Relaxed structures: P-43m Cu3VS4(100) on Pmc21 AlGaN2(100) [wurtzite (11-20)]

2 cells of Cu3VS4(100) on 2 of AlGaN2(100), with [011] along [01-1]; the film is strained by +1.7% and −4.8% in the plane and +0.8% along its normal. The learned potential PET-MAD placed the film on the substrate, for up to three pairs of terminations. DFT then relaxed up to 6 Å on each side of the interface, with the rest of the substrate held and the rest of the film rigid, and the same atoms of each slab alone.

The interface (24 Al, 30 Cu, 24 Ga, 48 N, 40 S and 10 V atoms), relaxed in r2SCAN+rVV10:
176
Lattice="5.0877 5.4351 0 -5.0877 5.4351 0 0 0 60.48" pbc="T T F"
N 0.616 0.947 7.865
N -1.93 4.485 7.865
N 3.158 4.485 7.865
N 0.616 6.382 7.865
Ga -0.12 4.695 8.044
Ga -2.664 6.171 8.045
Ga 2.424 6.171 8.045
Ga -0.12 10.13 8.044
Al 0.004 1.836 9.373
Al -2.543 3.597 9.372
N 0.656 3.588 9.399
Al 2.545 3.597 9.372
N -1.884 7.28 9.397
Al 0.004 7.271 9.373
N 3.203 7.28 9.397
N 0.656 9.024 9.399
N 0.579 0.952 10.975
N -1.966 4.481 10.974
Ga -0.004 4.528 10.998
N 3.122 4.481 10.974
Ga -2.547 6.341 10.998
Ga 2.541 6.341 10.998
N 0.579 6.388 10.975
Ga -0.004 9.963 10.998
Al -0.002 1.818 12.549
Al -2.546 3.617 12.549
N 0.649 3.585 12.548
Al 2.541 3.617 12.549
N -1.894 7.285 12.548
Al -0.002 7.253 12.549
N 3.194 7.285 12.548
N 0.649 9.02 12.548
N 0.58 0.944 14.117
N -1.963 4.491 14.117
Ga -0.002 4.52 14.117
N 3.124 4.491 14.117
Ga -2.546 6.35 14.117
N 0.58 6.379 14.117
Ga 2.542 6.35 14.117
Ga -0.002 9.955 14.117
Al 0 1.816 15.688
Al -2.544 3.619 15.688
N 0.655 3.581 15.688
Al 2.544 3.619 15.688
N -1.889 7.289 15.688
Al 0 7.251 15.688
N 3.199 7.289 15.688
N 0.655 9.017 15.688
N 0.58 0.944 17.259
N -1.963 4.491 17.259
Ga -0.002 4.52 17.259
N 3.124 4.491 17.259
Ga -2.546 6.35 17.259
N 0.58 6.379 17.259
Ga 2.542 6.35 17.259
Ga -0.002 9.955 17.259
Al 0 1.816 18.829
Al -2.544 3.619 18.829
N 0.655 3.581 18.829
Al 2.544 3.619 18.829
N -1.889 7.289 18.829
Al 0 7.251 18.829
N 3.199 7.289 18.829
N 0.655 9.017 18.829
N 0.586 0.941 20.397
N -1.958 4.497 20.395
Ga -0.001 4.523 20.399
N 3.13 4.496 20.396
Ga -2.543 6.352 20.402
N 0.586 6.377 20.398
Ga 2.544 6.352 20.402
Ga -0.001 9.957 20.393
Al 0.002 1.828 21.958
Al -2.533 3.618 21.96
N 0.649 3.599 21.968
Al 2.54 3.617 21.958
N -1.892 7.283 21.966
Al -0.001 7.251 21.963
N 3.198 7.282 21.965
N 0.66 9.02 21.959
N 0.594 0.939 23.535
N -1.95 4.507 23.541
N 3.138 4.499 23.539
Ga -0.003 9.976 23.509
Ga 0.011 4.538 23.585
Ga 2.553 6.347 23.58
Ga -2.534 6.353 23.584
N 0.597 6.389 23.551
Al -0.073 1.953 24.966
Al -2.55 3.505 24.988
Al 2.457 3.487 24.964
Al -0.071 7.341 25.006
N 0.673 3.593 25.089
N -1.862 7.298 25.087
N 3.221 7.28 25.083
N 0.699 9.036 25.066
Cu 0.037 10.155 26.422
S -1.901 4.157 27.347
S 0.555 1.254 27.401
S 3.166 4.141 27.432
S 0.513 6.742 27.371
Cu -0.718 2.729 28.647
V -0.708 5.443 28.641
Cu -3.248 5.346 28.686
Cu 1.832 5.487 28.661
V 4.367 5.455 28.749
Cu -0.69 8.142 28.709
S 0.534 4.145 29.935
S -1.949 6.71 29.96
S 3.127 6.792 29.983
S 0.499 9.576 30.036
Cu -0.7 5.431 31.361
Cu 4.342 5.48 31.391
S 0.511 1.319 32.773
S -1.949 4.149 32.772
S 3.138 4.149 32.772
S 0.511 6.753 32.773
Cu -0.723 2.732 34.066
Cu -3.262 5.449 34.065
Cu 1.826 5.449 34.065
V -0.718 5.45 34.063
V 4.369 5.45 34.063
Cu -0.723 8.167 34.066
S 0.509 4.148 35.358
S -1.952 6.749 35.356
S 3.136 6.749 35.356
S 0.509 9.583 35.358
Cu -0.719 5.45 36.756
Cu 4.369 5.45 36.756
S 0.511 1.319 38.159
S -1.949 4.149 38.158
S 3.138 4.149 38.158
S 0.511 6.753 38.159
V -0.718 5.45 39.449
V 4.369 5.45 39.449
Cu -0.723 2.732 39.452
Cu -3.262 5.449 39.451
Cu 1.826 5.449 39.451
Cu -0.723 8.167 39.452
S 0.509 4.148 40.744
S -1.952 6.749 40.742
S 3.136 6.749 40.742
S 0.509 9.583 40.744
Cu -0.719 5.45 42.142
Cu 4.369 5.45 42.142
S 0.511 1.319 43.545
S -1.949 4.149 43.544
S 3.138 4.149 43.544
S 0.511 6.753 43.545
Cu -0.723 2.732 44.838
Cu -3.262 5.449 44.837
Cu 1.826 5.449 44.837
V -0.718 5.45 44.835
V 4.369 5.45 44.835
Cu -0.723 8.167 44.838
S 0.509 4.148 46.13
S -1.952 6.749 46.128
S 3.136 6.749 46.128
S 0.509 9.583 46.13
Cu -0.719 5.452 47.509
Cu 4.372 5.453 47.544
S 0.519 1.313 48.95
S -1.946 4.152 48.913
S 0.508 6.758 48.908
S 3.134 4.158 48.953
Cu -0.755 2.723 50.223
Cu -3.261 5.419 50.23
V -0.715 5.454 50.168
Cu 1.83 5.5 50.227
Cu -0.677 8.183 50.226
V 4.372 5.453 50.272
S 0.538 4.123 51.506
S 3.166 6.726 51.542
S -1.97 6.784 51.505
S 0.489 9.612 51.542
Cu -0.72 5.45 52.665

The strained slab of P-43m Cu3VS4(100) alone (30 Cu, 40 S and 10 V atoms), relaxed in r2SCAN+rVV10:
80
Lattice="5.0877 5.4351 0 -5.0877 5.4351 0 0 0 40.32" pbc="T T F"
Cu 4.362 5.455 6.954
S 0.527 1.35 8.113
S 3.106 4.13 8.113
S -1.932 4.17 8.079
S 0.476 6.747 8.077
V -0.728 5.458 9.341
Cu -0.758 2.755 9.398
Cu -3.27 5.407 9.381
Cu 1.815 5.51 9.378
V 4.36 5.458 9.444
Cu -0.696 8.162 9.399
S 0.518 4.17 10.662
S -1.972 6.748 10.662
S 3.129 6.768 10.702
S 0.503 9.586 10.703
Cu -0.724 5.462 12.067
Cu 4.362 5.463 12.096
S 0.504 1.331 13.482
S -1.956 4.162 13.481
S 3.131 4.162 13.481
S 0.504 6.766 13.482
Cu -0.731 2.744 14.775
Cu -3.269 5.461 14.774
V -0.726 5.463 14.772
Cu 1.818 5.461 14.774
V 4.362 5.463 14.772
Cu -0.731 8.18 14.775
S 0.502 4.16 16.067
S -1.959 6.761 16.065
S 3.129 6.761 16.065
S 0.502 9.595 16.067
Cu -0.726 5.463 17.465
Cu 4.362 5.463 17.465
S 0.504 1.331 18.868
S -1.956 4.162 18.867
S 3.131 4.162 18.867
S 0.504 6.766 18.868
Cu -0.731 2.744 20.161
Cu -3.269 5.461 20.16
V -0.726 5.463 20.158
Cu 1.818 5.461 20.16
V 4.362 5.463 20.158
Cu -0.731 8.18 20.161
S 0.502 4.16 21.453
S -1.959 6.761 21.451
S 3.129 6.761 21.451
S 0.502 9.595 21.453
Cu -0.726 5.463 22.851
Cu 4.362 5.463 22.851
S 0.504 1.331 24.254
S -1.956 4.162 24.253
S 3.131 4.162 24.253
S 0.504 6.766 24.254
Cu -0.731 2.744 25.547
Cu -3.269 5.461 25.546
V -0.726 5.463 25.544
Cu 1.818 5.461 25.546
V 4.362 5.463 25.544
Cu -0.731 8.18 25.547
S 0.502 4.16 26.838
S -1.959 6.761 26.837
S 3.129 6.761 26.837
S 0.502 9.595 26.838
Cu -0.726 5.465 28.218
Cu 4.365 5.466 28.253
S -1.953 4.165 29.622
S 0.501 6.77 29.617
S 0.512 1.326 29.658
S 3.127 4.171 29.662
Cu -0.763 2.736 30.932
Cu -3.269 5.431 30.939
V -0.722 5.466 30.877
Cu 1.823 5.512 30.936
Cu -0.684 8.195 30.935
V 4.365 5.465 30.981
S 0.53 4.135 32.215
S -1.978 6.797 32.214
S 3.159 6.739 32.251
S 0.482 9.625 32.251
Cu -0.728 5.462 33.374

The interface (24 Al, 30 Cu, 24 Ga, 48 N, 40 S and 10 V atoms), relaxed in r2SCAN+rVV10:
176
Lattice="5.0877 5.4351 0 -5.0877 5.4351 0 0 0 60.48" pbc="T T F"
N 0.689 3.591 7.811
N -1.853 7.279 7.811
N 3.234 7.279 7.811
N 0.689 9.027 7.811
Al -0.094 1.993 8.023
Al -2.639 3.441 8.026
Al 2.449 3.441 8.026
Al -0.094 7.428 8.023
Ga 0.01 4.534 9.328
Ga -2.534 6.335 9.327
Ga 2.554 6.335 9.327
Ga 0.01 9.969 9.328
N 0.597 0.937 9.379
N -1.947 4.497 9.381
N 3.14 4.497 9.381
N 0.597 6.372 9.379
N 0.65 3.593 10.945
N -1.893 7.277 10.945
N 3.195 7.277 10.945
N 0.65 9.028 10.945
Al 0.003 1.819 10.969
Al -2.542 3.615 10.97
Al 2.545 3.615 10.97
Al 0.003 7.254 10.969
N 0.588 0.94 12.522
N -1.956 4.494 12.523
Ga 0.003 4.521 12.519
N 3.132 4.494 12.523
Ga -2.541 6.348 12.519
Ga 2.547 6.348 12.519
N 0.588 6.375 12.522
Ga 0.004 9.956 12.519
Al 0 1.816 14.088
Al -2.544 3.619 14.088
N 0.655 3.581 14.088
Al 2.544 3.619 14.088
N -1.889 7.289 14.088
Al 0 7.251 14.088
N 3.199 7.289 14.088
N 0.655 9.017 14.088
N 0.58 0.944 15.658
N -1.963 4.491 15.658
Ga -0.002 4.52 15.658
N 3.124 4.491 15.658
Ga -2.546 6.35 15.658
N 0.58 6.379 15.658
Ga 2.542 6.35 15.658
Ga -0.002 9.955 15.658
Al 0 1.816 17.229
Al -2.544 3.619 17.229
N 0.655 3.581 17.229
Al 2.544 3.619 17.229
N -1.889 7.289 17.229
Al 0 7.251 17.229
N 3.199 7.289 17.229
N 0.655 9.017 17.229
N 0.58 0.944 18.8
N -1.963 4.491 18.8
Ga -0.002 4.52 18.8
N 3.124 4.491 18.8
Ga -2.546 6.35 18.8
N 0.58 6.379 18.8
Ga 2.542 6.35 18.8
Ga -0.002 9.955 18.8
Al 0.001 1.818 20.364
Al -2.544 3.619 20.369
N 0.652 3.586 20.372
Al 2.543 3.619 20.369
N -1.891 7.286 20.372
Al 0 7.255 20.367
N 3.198 7.286 20.371
N 0.653 9.022 20.374
N 0.588 0.942 21.928
N -1.962 4.488 21.933
Ga -0.003 4.535 21.93
N 3.125 4.489 21.932
Ga -2.539 6.344 21.934
Ga 2.537 6.345 21.93
N 0.58 6.393 21.935
Ga -0.007 9.958 21.937
Al 0.004 1.834 23.482
Al -2.534 3.615 23.538
N 0.667 3.581 23.509
Al 2.554 3.619 23.538
N -1.878 7.297 23.522
Al 0.011 7.269 23.54
N 3.212 7.292 23.517
N 0.667 9.033 23.534
Ga -0.084 4.649 24.935
Ga 2.443 6.218 24.928
N 0.639 0.944 25.012
N -1.926 4.499 25.03
N 3.164 4.513 25.03
Ga -2.559 6.24 24.967
N 0.614 6.371 25.03
Ga -0.084 10.033 24.99
Cu -0.009 2.051 26.393
S 0.59 3.958 27.439
S -1.876 6.869 27.381
S 0.537 9.461 27.398
S 3.192 6.849 27.475
Cu 1.87 2.618 28.724
Cu -0.687 5.44 28.667
Cu 4.424 5.418 28.738
V -0.679 8.156 28.664
Cu 1.86 8.207 28.686
V -0.689 2.728 28.777
S 3.167 3.985 29.989
S -1.928 4.068 30.009
S 0.564 6.859 29.957
S 0.528 1.412 30.067
Cu -0.717 2.754 31.419
Cu -0.671 8.14 31.387
S 0.539 4.029 32.801
S -1.921 6.86 32.799
S 3.166 6.86 32.799
S 0.539 9.464 32.801
V -0.69 2.726 34.091
Cu 1.854 2.724 34.092
Cu -0.695 5.442 34.094
Cu 4.392 5.442 34.094
V -0.69 8.161 34.091
Cu 1.854 8.159 34.092
S 0.537 1.423 35.385
S -1.923 4.024 35.384
S 3.164 4.024 35.384
S 0.537 6.858 35.385
Cu -0.69 2.726 36.784
Cu -0.69 8.161 36.784
S 0.539 4.029 38.187
S -1.921 6.86 38.185
S 3.166 6.86 38.185
S 0.539 9.464 38.187
V -0.69 2.726 39.477
Cu 1.854 2.724 39.478
Cu -0.695 5.442 39.48
Cu 4.392 5.442 39.48
V -0.69 8.161 39.477
Cu 1.854 8.159 39.478
S 0.537 1.423 40.771
S -1.923 4.024 40.77
S 3.164 4.024 40.77
S 0.537 6.858 40.771
Cu -0.69 2.726 42.17
Cu -0.69 8.161 42.17
S 0.539 4.029 43.573
S -1.921 6.86 43.571
S 3.166 6.86 43.571
S 0.539 9.464 43.573
V -0.69 2.726 44.863
Cu 1.854 2.724 44.864
Cu -0.695 5.442 44.866
Cu 4.392 5.442 44.866
V -0.69 8.161 44.863
Cu 1.854 8.159 44.864
S 0.537 1.423 46.157
S -1.923 4.024 46.156
S 3.164 4.024 46.156
S 0.537 6.858 46.157
Cu -0.691 8.162 47.536
Cu -0.688 2.729 47.572
S -1.917 6.862 48.941
S 0.536 9.468 48.936
S 0.547 4.024 48.977
S 3.162 6.868 48.981
V -0.686 8.164 50.196
V -0.687 2.728 50.3
Cu 1.854 2.694 50.258
Cu -0.727 5.434 50.251
Cu 4.439 5.458 50.254
Cu 1.858 8.21 50.254
S 3.145 4.06 51.533
S 0.566 6.833 51.534
S 0.517 1.452 51.57
S -1.893 4.002 51.569
Cu -0.692 8.16 52.692
